Relaxed surfaces of MoTeVAgO8 (P2/c)

Miller indices refer to the conventional cell with roughly a = 5.3 Å, b = 12.2 Å, c = 5.0 Å, beta = 91.0°. A slab's termination, or an adsorbate's site, needn't be the most stable one. Unless it was free, the lattice is the bulk crystal's, which may come from another functional.

A (010) slab (2 Ag, 2 Mo, 16 O, 2 Te and 2 V atoms), relaxed in r2SCAN with the first 8 atoms held:
24
Lattice="5.0642 0 0 -0.15 5.2879 0 0 0 25.4116" pbc="T T F"
O 4.568 1.577 6.039
O 2.864 3.749 6.016
Mo 3.713 2.673 7.038
Te 1.264 0.031 7.586
O -0.083 3.662 7.95
O 2.445 1.682 7.959
O 0.077 0.856 8.842
O 2.314 4.468 8.813
V 3.654 5.286 9.832
Ag 1.194 2.641 10.322
O 3.168 1.17 10.769
O 4.29 4.105 10.756
O 1.763 4.101 12.147
O 0.641 1.167 12.18
Ag 3.726 2.616 12.607
V 1.123 5.262 13.093
O 2.61 0.792 14.119
O 4.85 4.404 14.079
O 2.484 3.566 14.947
O 5.006 1.59 15.001
Te 3.663 5.225 15.341
Mo 1.234 2.576 15.89
O 2.101 1.505 16.906
O 0.401 3.679 16.895
